Relaxed structures from a DFT study of a Si vacancy near the interface of SiO2 on Si(001) (model 3)

They can include metastable forms and reference structures, such as a clean host or a free molecule. Learned potentials proposed many of the starting structures, and made any amorphous part.

A periodic cell (H6O69Si132, charge -2), relaxed in r2SCAN:
207
Lattice="10.8886 0 0 0 10.8886 0 0.5359 0.1607 30.0152" pbc="T T T"
O 8.393 2.623 0.224
H 2.071 2.87 0.425
Si 3.679 9.438 0.561
Si 4.472 4.028 0.713
Si 7.446 1.379 0.782
Si 1.425 1.609 0.818
Si 9.369 3.827 0.843
Si 7.402 7.507 0.816
Si 2.768 5.344 1.755
Si 5.362 8.171 1.816
Si 8.177 5.551 1.918
Si 2.781 0.14 2.044
Si 10.451 8.752 1.984
Si 5.813 2.649 2.084
Si 8.595 10.548 2.058
Si 10.823 2.666 2.231
Si 4.097 6.711 3.192
Si 9.632 6.864 3.24
Si 6.793 9.514 3.238
Si 1.508 4.084 3.305
Si 1.365 9.611 3.333
Si 4.251 1.411 3.376
Si 6.972 4.167 3.426
Si 9.534 1.271 3.538
Si 0.142 5.499 4.631
Si 8.183 8.143 4.628
Si 2.791 8.154 4.577
Si 2.824 2.744 4.717
Si 5.495 5.499 4.685
Si 5.576 10.904 4.717
Si 8.261 2.766 4.801
Si 0.113 10.906 4.836
Si 1.47 6.841 6.032
Si 4.16 9.507 5.998
Si 9.563 9.499 6.049
Si 1.494 1.383 6.124
Si 6.884 1.395 6.113
Si 4.176 4.12 6.066
Si 9.688 4.131 6.058
Si 6.887 6.811 6.07
Si 5.525 2.76 7.442
Si 11.011 2.755 7.449
Si 2.819 5.484 7.424
Si 8.281 5.454 7.411
Si 5.524 8.188 7.413
Si 10.962 8.162 7.399
Si 2.836 10.864 7.42
Si 8.258 10.899 7.437
Si 4.171 1.376 8.771
Si 9.63 1.376 8.8
Si 1.482 4.106 8.802
Si 6.922 4.101 8.79
Si 4.185 6.831 8.805
Si 9.634 6.801 8.782
Si 1.441 9.521 8.771
Si 6.877 9.553 8.791
Si 10.996 5.443 10.15
Si 8.253 8.163 10.108
Si 5.521 10.94 10.146
Si 2.843 2.735 10.155
Si 8.263 2.736 10.173
Si 5.57 5.464 10.152
Si 2.803 8.189 10.16
Si 10.994 10.887 10.151
Si 1.487 1.362 11.503
Si 6.857 1.402 11.537
Si 4.224 4.094 11.521
Si 9.647 4.095 11.531
Si 1.473 6.781 11.514
Si 6.932 6.821 11.521
Si 9.598 9.506 11.476
Si 4.157 9.595 11.507
Si 10.931 8.1 12.824
Si 5.549 8.231 12.803
Si 8.196 10.851 12.807
Si 11.028 2.714 12.85
Si 2.884 5.455 12.88
Si 8.293 5.458 12.91
Si 2.821 10.933 12.937
Si 5.541 2.78 12.976
Si 9.578 1.32 14.075
Si 1.4 9.448 14.124
Si 1.536 4.059 14.215
Si 4.254 6.899 14.195
Si 6.86 9.53 14.248
Si 6.946 4.163 14.34
Si 9.636 6.795 14.323
Si 4.179 1.415 14.37
Si 10.858 10.755 15.397
Si 8.351 2.68 15.539
Si 2.786 8.182 15.512
Si 11.075 5.39 15.585
Si 5.742 5.767 15.645
Si 8.232 8.194 15.639
Si 3.025 2.984 15.738
Si 5.557 10.909 15.675
O 1.039 0.86 16.152
Si 10.09 3.644 16.789
Si 7.239 1.154 16.932
Si 4.193 4.637 16.85
Si 1.766 6.565 16.876
Si 3.979 9.63 16.887
Si 9.37 9.755 16.904
O 2.327 2.619 17.241
Si 0.815 2.018 17.259
Si 6.887 7.131 17.256
O 2.989 5.613 17.423
O 8.322 10.91 17.45
H 3.078 10.555 17.632
O 4.98 4.005 18.134
O 6.719 1.99 18.243
H 9.693 4.023 18.159
O 1.048 7.208 18.194
O 9.961 8.994 18.242
Si 5.352 8.53 18.377
O 0.353 1.268 18.618
Si 6.269 3.405 18.886
O 7.518 4.452 18.918
O 9.533 6.426 18.937
Si 10.589 7.667 18.942
Si 7.955 6.019 19.134
O 5.967 9.805 19.245
O 4.743 7.506 19.525
Si 10.916 1.212 20.19
O 5.788 3.137 20.391
O 11.019 8.085 20.445
O 9.312 1.124 20.483
O 7.721 6.307 20.734
Si 5.632 10.38 20.727
O 4.657 0.777 20.766
O 0.637 2.545 20.843
O 0.679 10.725 20.77
O 3.228 2.911 21.116
Si 4.548 7.64 21.133
Si 4.712 2.319 21.269
Si 10.906 9.382 21.404
O 7.019 10.857 21.38
O 1.568 4.918 21.537
O 3.037 7.196 21.491
O 4.886 9.181 21.537
Si 8.582 0.21 21.619
O 9.323 9.658 21.638
Si 1.769 3.299 21.709
O 5.518 6.666 21.968
Si 7.012 6.104 22.188
Si 2.374 6.031 22.398
O 6.985 4.545 22.654
O 5.27 2.467 22.781
O 0.751 9.1 22.802
O 8.776 0.94 23.031
O 1.549 2.789 23.221
O 3.53 5.19 23.155
O 7.697 6.978 23.368
O 1.474 6.705 23.545
Si 6.243 3.462 23.624
H 1.939 3.249 23.973
Si 0.671 8.027 24.01
O 10.056 7.559 24.245
O 7.279 2.541 24.444
Si 8.193 1.205 24.51
O 5.358 4.275 24.7
Si 3.979 5.105 24.706
Si 8.587 7.148 24.721
H 3.235 10.247 25.045
O 7.332 10.791 24.977
O 4.191 6.586 25.286
O 1.265 8.692 25.341
O 9.476 1.483 25.441
O 2.765 4.321 25.432
O 8.606 5.711 25.478
O 8.088 8.35 25.699
O 5.594 8.778 25.672
Si 7.002 9.535 25.965
Si 2.43 9.573 26.069
O 0.77 2.899 26.283
Si 4.652 7.668 26.404
Si 10.209 2.255 26.66
Si 2.07 3.728 26.78
O 3.351 8.5 26.897
O 9.251 3.524 27.011
Si 8.912 5.118 26.972
O 1.793 10.717 27.012
O 3.134 2.716 27.44
O 5.298 4.182 27.431
O 10.171 5.972 27.521
O 6.936 10.14 27.463
O 5.404 6.847 27.579
O 5.433 1.448 27.66
O 10.469 1.093 27.771
O 1.7 4.96 27.756
O 7.597 5.366 27.852
Si 4.638 2.816 28.038
Si 6.021 5.45 28.172
Si 0.836 0.17 28.289
Si 6.141 0.231 28.504
Si 11.376 5.683 28.582
O 11.346 9.611 28.907
O 0.996 7.066 29.22
O 4.998 10.269 29.272
O 1.582 1.035 29.406
H 7.69 7.359 29.384
O 7.228 0.879 29.495
O 4.618 2.989 29.63
O 10.809 4.596 29.623
O 5.775 5.307 29.754
Si 1.206 8.535 29.922
O 2.83 8.86 29.997

A periodic cell (H6O69Si132, charge -2), relaxed in r2SCAN:
207
Lattice="10.8886 0 0 0 10.8886 0 0.5359 0.1607 30.0152" pbc="T T T"
O 8.34 2.676 0.255
Si 1.427 7.549 0.642
O 10.848 8.349 0.612
Si 9.315 8.956 0.6
Si 3.724 9.206 0.591
Si 4.31 4.238 0.696
Si 1.305 1.183 0.774
Si 7.28 1.517 0.805
Si 7.518 7.311 0.782
Si 9.45 3.764 0.861
Si 2.681 5.609 1.9
Si 5.554 8.175 1.873
Si 8.448 10.736 2.049
Si 5.649 2.772 2.053
Si 8.407 5.511 2.064
Si 2.775 10.772 2.074
Si 0.092 2.606 2.175
Si 1.412 9.222 3.23
Si 4.211 1.335 3.284
Si 1.491 4.11 3.344
Si 4.253 6.752 3.294
Si 9.857 6.906 3.312
Si 6.886 9.516 3.342
Si 7.014 4.115 3.385
Si 9.705 1.197 3.504
Si 8.297 8.076 4.647
Si 2.858 2.696 4.669
Si 8.337 2.675 4.736
Si 0.124 5.444 4.727
Si 5.588 5.413 4.715
Si 2.896 8.134 4.672
Si 0.222 10.675 4.707
Si 5.567 10.892 4.704
Si 1.502 1.28 6.027
Si 6.941 1.343 6.08
Si 4.22 4.045 6.059
Si 9.711 4.034 6.085
Si 1.548 6.762 6.059
Si 6.94 6.792 6.074
Si 9.638 9.443 6.057
Si 4.227 9.489 6.059
Si 0.158 2.642 7.427
Si 5.586 2.704 7.431
Si 2.876 5.408 7.443
Si 8.315 5.4 7.407
Si 0.146 8.108 7.404
Si 5.581 8.145 7.441
Si 8.313 10.848 7.423
Si 2.867 10.854 7.414
Si 4.219 1.338 8.77
Si 9.668 1.315 8.812
Si 1.518 4.019 8.784
Si 6.96 4.06 8.794
Si 9.688 6.747 8.772
Si 4.228 6.783 8.818
Si 1.488 9.49 8.773
Si 6.94 9.509 8.8
Si 11.044 5.382 10.134
Si 8.314 8.115 10.11
Si 5.566 10.894 10.14
Si 2.889 2.689 10.16
Si 8.306 2.696 10.174
Si 5.611 5.422 10.164
Si 2.845 8.152 10.163
Si 11.035 10.837 10.165
Si 1.53 1.321 11.509
Si 6.891 1.367 11.535
Si 4.256 4.06 11.528
Si 9.688 4.058 11.532
Si 1.506 6.739 11.505
Si 6.977 6.785 11.524
Si 9.644 9.459 11.485
Si 4.2 9.557 11.509
Si 10.971 8.055 12.83
Si 5.59 8.196 12.808
Si 8.231 10.813 12.799
Si 11.073 2.683 12.853
Si 2.919 5.426 12.883
Si 8.336 5.427 12.915
Si 2.863 10.895 12.943
Si 5.575 2.748 12.979
Si 9.61 1.289 14.062
Si 1.438 9.41 14.127
Si 1.572 4.037 14.226
Si 4.287 6.871 14.202
Si 6.977 4.14 14.34
Si 9.669 6.77 14.335
Si 6.895 9.505 14.251
Si 4.211 1.391 14.379
Si 10.891 10.729 15.383
Si 8.386 2.655 15.525
Si 2.82 8.153 15.525
Si 11.112 5.376 15.594
Si 8.265 8.175 15.646
Si 5.772 5.744 15.657
Si 5.593 10.889 15.679
Si 3.056 2.958 15.757
O 1.069 0.851 16.121
Si 10.114 3.632 16.777
Si 7.278 1.14 16.93
Si 4.225 4.615 16.87
Si 1.797 6.545 16.904
Si 4.006 9.618 16.886
Si 9.407 9.743 16.901
Si 0.826 1.999 17.236
O 2.343 2.59 17.254
Si 6.91 7.129 17.268
O 3.02 5.59 17.447
O 8.356 10.894 17.452
H 3.099 10.55 17.617
H 9.711 4.003 18.149
O 6.776 1.994 18.239
O 5.023 3.995 18.154
O 1.08 7.188 18.225
O 10.002 8.989 18.24
Si 5.375 8.54 18.392
O 11.194 1.23 18.566
Si 6.325 3.403 18.892
O 7.563 4.461 18.936
O 9.56 6.439 18.986
Si 10.624 7.675 18.965
Si 7.978 6.034 19.151
O 5.975 9.832 19.248
O 4.772 7.529 19.555
Si 10.914 1.254 20.149
O 5.859 3.125 20.401
O 9.326 1.197 20.521
O 11.045 8.137 20.462
O 0.665 2.62 20.7
O 7.705 6.342 20.743
Si 5.642 10.422 20.724
O 4.655 0.811 20.77
O 0.696 10.789 20.756
O 3.255 2.993 20.993
Si 4.712 2.365 21.237
Si 4.556 7.692 21.157
O 1.583 4.987 21.421
Si 10.932 9.45 21.402
O 7.032 10.907 21.367
O 3.028 7.291 21.5
Si 8.588 0.267 21.64
Si 1.788 3.368 21.579
O 4.905 9.231 21.551
O 9.35 9.726 21.651
O 5.517 6.726 22.017
Si 7.01 6.14 22.202
Si 2.314 6.104 22.34
O 6.962 4.577 22.645
O 5.178 2.555 22.777
O 0.793 9.197 22.8
O 8.726 0.976 23.074
O 1.56 2.835 23.08
O 3.464 5.291 23.131
O 1.31 6.725 23.436
O 7.727 6.972 23.393
Si 6.175 3.531 23.614
H 1.976 3.263 23.838
Si 0.659 8.102 23.982
O 10.004 7.827 24.276
O 7.18 2.588 24.445
Si 8.069 1.238 24.525
O 5.319 4.4 24.675
Si 3.896 5.155 24.678
Si 8.58 7.269 24.747
O 7.159 10.838 24.942
O 2.72 4.235 25.306
O 1.376 8.642 25.302
O 4.005 6.608 25.355
O 9.298 1.504 25.528
O 8.768 5.89 25.577
O 7.922 8.417 25.685
O 5.402 8.849 25.713
H 2.82 10.626 25.883
Si 6.834 9.597 25.954
O 0.745 2.732 26.137
Si 4.519 7.691 26.454
Si 2.127 9.477 26.476
Si 2.007 3.615 26.63
Si 10.146 2.299 26.653
O 9.368 3.681 26.998
Si 8.993 5.262 27.066
O 3.232 8.438 27.099
O 3.098 2.671 27.342
O 6.833 10.225 27.44
O 5.285 4.184 27.451
O 5.394 6.865 27.539
O 1.589 4.841 27.567
O 1.059 10.007 27.561
O 7.588 5.397 27.84
O 10.192 6.097 27.79
O 10.336 1.248 27.86
O 5.312 1.492 27.855
Si 4.522 2.883 28.084
Si 6.008 5.479 28.145
Si 6.053 0.222 28.57
Si 0.623 5.59 28.639
Si 10.954 10.809 28.578
O 9.779 9.819 29.091
O 1.543 6.711 29.331
O 4.965 10.153 29.285
H 7.756 7.209 29.368
O 7.153 0.867 29.55
O 4.301 3.263 29.634
O 10.929 4.469 29.64
O 5.735 5.42 29.738
H 2.477 2.181 29.774
O 0.851 0.369 29.9

A periodic cell (H6O69Si132, charge -1, net moment 1 μB), relaxed in r2SCAN:
207
Lattice="10.8886 0 0 0 10.8886 0 0.5359 0.1607 30.0152" pbc="T T T"
O 8.39 2.629 0.211
H 2.071 2.877 0.404
Si 3.663 9.464 0.54
Si 4.472 4.05 0.698
Si 7.438 1.39 0.77
Si 1.428 1.615 0.793
Si 9.39 3.807 0.822
Si 7.11 7.192 0.885
Si 2.757 5.359 1.74
Si 5.285 8.206 1.88
Si 2.778 0.156 2.034
Si 8.226 5.486 1.997
Si 10.498 8.746 1.995
Si 5.805 2.657 2.068
Si 8.595 10.579 2.063
Si 10.833 2.658 2.223
Si 4.066 6.688 3.225
Si 1.513 4.084 3.297
Si 9.646 6.886 3.265
Si 6.813 9.512 3.252
Si 1.374 9.631 3.344
Si 4.252 1.417 3.368
Si 9.553 1.268 3.546
Si 6.947 4.137 3.46
Si 0.145 5.487 4.632
Si 2.774 8.15 4.595
Si 2.824 2.743 4.717
Si 5.49 5.496 4.708
Si 8.186 8.144 4.655
Si 5.564 10.9 4.709
Si 8.261 2.745 4.814
Si 0.116 10.905 4.854
Si 1.457 6.833 6.045
Si 4.156 9.507 6.002
Si 1.498 1.387 6.131
Si 6.877 1.378 6.119
Si 4.169 4.113 6.079
Si 9.685 4.125 6.061
Si 6.884 6.807 6.084
Si 9.566 9.501 6.068
Si 5.52 2.75 7.448
Si 8.279 5.445 7.417
Si 2.813 5.479 7.434
Si 5.518 8.187 7.419
Si 10.958 8.156 7.414
Si 2.835 10.865 7.428
Si 11.011 2.754 7.456
Si 8.253 10.896 7.451
Si 4.169 1.371 8.782
Si 9.628 1.376 8.807
Si 1.478 4.102 8.812
Si 6.919 4.092 8.795
Si 4.18 6.828 8.811
Si 9.63 6.793 8.792
Si 1.442 9.519 8.778
Si 6.871 9.548 8.8
Si 8.249 8.156 10.116
Si 2.84 2.732 10.163
Si 8.26 2.733 10.181
Si 10.993 5.438 10.159
Si 5.565 5.458 10.155
Si 2.801 8.187 10.168
Si 5.518 10.936 10.154
Si 10.993 10.886 10.155
Si 1.484 1.358 11.51
Si 6.854 1.399 11.543
Si 4.221 4.09 11.527
Si 9.644 4.091 11.539
Si 1.47 6.779 11.52
Si 6.927 6.814 11.526
Si 9.596 9.503 11.478
Si 4.154 9.591 11.514
Si 10.928 8.097 12.826
Si 5.546 8.226 12.808
Si 8.194 10.847 12.809
Si 11.025 2.71 12.856
Si 2.881 5.452 12.884
Si 8.29 5.455 12.915
Si 2.819 10.93 12.942
Si 5.54 2.777 12.98
Si 9.573 1.315 14.078
Si 1.398 9.444 14.127
Si 1.534 4.056 14.218
Si 4.252 6.895 14.2
Si 6.944 4.16 14.345
Si 9.634 6.793 14.326
Si 6.859 9.526 14.25
Si 4.178 1.412 14.373
Si 10.857 10.753 15.399
Si 8.35 2.676 15.543
Si 2.785 8.179 15.514
Si 11.073 5.387 15.588
Si 5.74 5.764 15.647
Si 8.233 8.193 15.641
Si 3.025 2.981 15.741
Si 5.556 10.905 15.676
O 1.04 0.865 16.139
Si 10.09 3.641 16.792
Si 7.237 1.15 16.936
Si 4.192 4.634 16.854
Si 1.764 6.562 16.88
Si 3.976 9.63 16.887
Si 9.371 9.753 16.909
O 2.327 2.616 17.241
Si 0.815 2.013 17.258
Si 6.887 7.129 17.255
O 2.987 5.61 17.422
O 8.321 10.907 17.449
H 3.074 10.558 17.625
O 4.98 4.001 18.133
O 6.716 1.987 18.243
H 9.691 4.021 18.16
O 1.047 7.207 18.194
O 9.96 8.991 18.244
Si 5.353 8.53 18.376
O 0.35 1.253 18.608
Si 6.269 3.403 18.888
O 7.517 4.449 18.912
O 9.532 6.422 18.934
Si 10.588 7.663 18.945
Si 7.954 6.014 19.131
O 5.969 9.804 19.241
O 4.743 7.504 19.519
Si 10.913 1.205 20.182
O 5.789 3.138 20.393
O 11.015 8.08 20.448
O 9.309 1.119 20.474
O 7.715 6.306 20.728
Si 5.629 10.38 20.723
O 4.655 0.777 20.758
O 0.633 2.542 20.826
O 0.677 10.721 20.768
O 3.225 2.911 21.108
Si 4.544 7.642 21.127
Si 4.708 2.318 21.263
Si 10.902 9.38 21.403
O 7.016 10.857 21.381
O 1.564 4.916 21.522
O 3.032 7.198 21.482
O 4.88 9.182 21.53
Si 8.579 0.208 21.612
O 9.32 9.656 21.64
Si 1.763 3.297 21.693
O 5.512 6.669 21.966
Si 7.005 6.104 22.18
Si 2.369 6.029 22.382
O 6.977 4.548 22.652
O 5.263 2.464 22.778
O 0.745 9.098 22.804
O 8.777 0.943 23.024
O 3.527 5.19 23.142
O 1.538 2.79 23.208
O 7.693 6.978 23.362
O 1.472 6.698 23.537
Si 6.236 3.46 23.616
H 1.939 3.25 23.953
Si 0.669 8.018 24.002
O 10.057 7.546 24.25
O 7.275 2.545 24.441
Si 8.192 1.212 24.498
O 5.35 4.269 24.698
Si 3.977 5.108 24.689
Si 8.582 7.146 24.711
H 3.229 10.249 25.039
O 7.334 10.797 24.975
O 4.197 6.584 25.281
O 1.264 8.678 25.339
O 9.471 1.491 25.438
O 2.761 4.332 25.426
O 8.591 5.71 25.478
O 8.085 8.346 25.695
O 5.592 8.788 25.664
Si 7.005 9.537 25.949
Si 2.425 9.565 26.057
O 0.768 2.902 26.291
Si 4.654 7.673 26.388
Si 10.203 2.26 26.654
Si 2.074 3.732 26.767
O 3.353 8.499 26.893
O 9.248 3.53 27.021
Si 8.915 5.124 26.963
O 1.783 10.701 27.011
O 3.145 2.724 27.429
O 5.325 4.182 27.424
O 10.181 5.976 27.509
O 6.943 10.134 27.458
O 5.413 6.857 27.572
O 5.439 1.452 27.664
O 10.462 1.098 27.772
O 1.712 4.956 27.761
O 7.618 5.399 27.875
Si 4.646 2.824 28.024
Si 6.032 5.46 28.15
Si 0.827 0.169 28.277
Si 6.15 0.229 28.488
Si 11.385 5.686 28.564
O 11.332 9.618 28.923
O 0.995 7.069 29.215
O 5.013 10.264 29.268
O 1.585 1.03 29.394
H 7.875 7.493 29.438
O 7.233 0.867 29.495
O 4.621 3.016 29.617
O 10.808 4.613 29.62
O 5.794 5.335 29.747
Si 1.212 8.534 29.908
O 2.833 8.865 29.979

A periodic cell (H6O69Si132), relaxed in r2SCAN:
207
Lattice="10.8886 0 0 0 10.8886 0 0.5359 0.1607 30.0152" pbc="T T T"
O 8.39 2.611 0.192
H 2.143 2.831 0.4
Si 3.652 9.458 0.521
Si 6.548 6.591 0.694
Si 7.464 1.368 0.775
Si 1.437 1.597 0.776
Si 9.375 3.798 0.807
Si 4.501 4.079 0.846
Si 2.754 5.416 1.737
Si 5.234 8.141 1.86
Si 2.767 0.133 2.028
Si 8.144 5.423 1.995
Si 10.497 8.753 1.982
Si 5.844 2.621 2.111
Si 8.61 10.577 2.072
Si 10.84 2.657 2.192
Si 9.577 6.898 3.217
Si 6.824 9.459 3.21
Si 1.51 4.081 3.272
Si 4.036 6.694 3.28
Si 1.362 9.622 3.349
Si 4.231 1.398 3.361
Si 9.572 1.268 3.543
Si 6.942 4.101 3.524
Si 0.101 5.478 4.58
Si 2.735 8.144 4.623
Si 2.813 2.74 4.708
Si 5.472 5.481 4.732
Si 8.168 8.131 4.662
Si 5.547 10.85 4.664
Si 8.268 2.707 4.839
Si 0.112 10.897 4.861
Si 1.406 6.811 6.033
Si 4.141 9.494 6.002
Si 6.86 1.328 6.1
Si 1.491 1.384 6.129
Si 4.149 4.095 6.087
Si 9.68 4.115 6.057
Si 6.87 6.796 6.093
Si 9.554 9.492 6.067
Si 5.509 2.718 7.433
Si 8.27 5.431 7.415
Si 2.78 5.464 7.425
Si 10.936 8.143 7.415
Si 5.501 8.177 7.422
Si 2.828 10.862 7.426
Si 11.005 2.748 7.456
Si 8.237 10.875 7.454
Si 4.16 1.359 8.786
Si 9.613 1.367 8.799
Si 1.464 4.091 8.819
Si 6.906 4.07 8.781
Si 4.155 6.815 8.801
Si 9.613 6.781 8.796
Si 1.43 9.509 8.768
Si 6.856 9.533 8.806
Si 5.548 5.441 10.14
Si 8.233 8.143 10.12
Si 10.981 10.876 10.146
Si 2.831 2.722 10.165
Si 8.249 2.722 10.177
Si 10.979 5.429 10.161
Si 2.788 8.178 10.163
Si 5.507 10.925 10.158
Si 1.471 1.347 11.506
Si 6.845 1.391 11.541
Si 4.211 4.081 11.525
Si 9.63 4.081 11.538
Si 1.458 6.772 11.517
Si 6.909 6.798 11.52
Si 9.584 9.495 11.473
Si 4.141 9.58 11.514
Si 10.917 8.091 12.824
Si 5.535 8.214 12.805
Si 8.184 10.839 12.806
Si 11.014 2.701 12.853
Si 2.872 5.448 12.88
Si 8.276 5.445 12.913
Si 2.807 10.92 12.94
Si 5.532 2.771 12.978
Si 9.563 1.307 14.076
Si 1.388 9.436 14.126
Si 1.525 4.051 14.211
Si 4.243 6.886 14.199
Si 6.85 9.518 14.246
Si 6.934 4.153 14.346
Si 9.622 6.787 14.321
Si 4.17 1.404 14.367
Si 10.85 10.749 15.399
Si 8.342 2.671 15.541
Si 2.778 8.173 15.511
Si 11.065 5.382 15.581
Si 5.733 5.76 15.648
Si 8.226 8.19 15.637
Si 3.022 2.979 15.731
Si 5.548 10.9 15.671
O 1.034 0.866 16.127
Si 10.084 3.637 16.787
Si 7.228 1.147 16.936
Si 4.186 4.629 16.855
Si 1.757 6.557 16.875
Si 3.966 9.628 16.883
Si 9.364 9.751 16.909
Si 0.814 2.013 17.249
O 2.326 2.615 17.229
Si 6.879 7.13 17.253
O 2.978 5.603 17.417
O 8.311 10.903 17.446
H 3.061 10.558 17.614
O 4.97 3.996 18.137
O 6.707 1.984 18.243
H 9.686 4.019 18.154
O 1.04 7.205 18.187
O 9.953 8.989 18.243
Si 5.343 8.532 18.375
O 0.363 1.258 18.603
Si 6.265 3.402 18.887
O 7.513 4.449 18.9
O 9.528 6.42 18.929
Si 10.584 7.661 18.941
Si 7.951 6.013 19.123
O 5.961 9.807 19.236
O 4.733 7.508 19.52
Si 10.928 1.203 20.176
O 5.799 3.148 20.399
O 11.014 8.078 20.444
O 9.323 1.112 20.459
O 7.712 6.305 20.721
Si 5.637 10.38 20.722
O 4.674 0.784 20.772
O 0.648 2.535 20.836
O 0.695 10.718 20.756
O 3.242 2.913 21.135
Si 4.541 7.649 21.127
Si 4.726 2.324 21.276
Si 10.922 9.381 21.396
O 7.033 10.84 21.375
O 3.033 7.198 21.496
O 4.881 9.187 21.532
Si 8.594 0.209 21.602
O 1.579 4.907 21.553
Si 1.773 3.287 21.709
O 9.345 9.665 21.662
O 5.512 6.679 21.968
Si 7.007 6.12 22.174
Si 2.381 6.028 22.4
O 6.98 4.574 22.678
O 5.288 2.473 22.791
O 0.783 9.097 22.789
O 8.783 0.973 23.003
O 1.545 2.778 23.226
O 3.55 5.21 23.174
O 7.7 7.011 23.346
Si 6.252 3.473 23.63
O 1.482 6.693 23.559
H 1.956 3.239 23.963
Si 0.689 8.029 23.993
O 10.067 7.587 24.245
Si 8.224 1.239 24.481
O 7.304 2.57 24.458
O 5.363 4.256 24.738
Si 4.003 5.117 24.712
Si 8.593 7.179 24.686
H 3.247 10.27 25.032
O 7.373 10.824 24.974
O 4.252 6.579 25.335
O 1.285 8.688 25.334
O 9.517 1.516 25.409
O 8.608 5.734 25.448
O 2.785 4.358 25.465
O 8.088 8.359 25.697
O 5.604 8.826 25.651
Si 7.023 9.566 25.935
Si 2.437 9.584 26.043
O 0.816 2.903 26.332
Si 4.678 7.719 26.392
Si 10.232 2.272 26.638
Si 2.106 3.754 26.801
Si 8.974 5.147 26.913
O 3.371 8.53 26.896
O 9.281 3.553 26.994
O 1.786 10.717 26.997
O 6.934 10.166 27.446
O 3.204 2.782 27.484
O 5.368 4.288 27.513
O 10.238 5.997 27.456
O 5.467 6.951 27.617
O 5.485 1.531 27.738
O 10.454 1.107 27.762
O 1.74 4.961 27.814
O 7.693 5.445 27.862
Si 4.696 2.904 28.073
Si 6.125 5.565 28.133
Si 0.821 0.178 28.254
Si 6.158 0.243 28.498
Si 11.392 5.703 28.562
O 11.319 9.631 28.906
O 0.986 7.082 29.227
O 5.006 10.277 29.261
O 1.588 1.036 29.371
O 7.246 0.824 29.53
H 7.742 7.38 29.536
O 10.759 4.655 29.613
O 4.707 3.182 29.655
O 6.032 5.529 29.848
Si 1.2 8.556 29.891
O 2.821 8.875 29.958
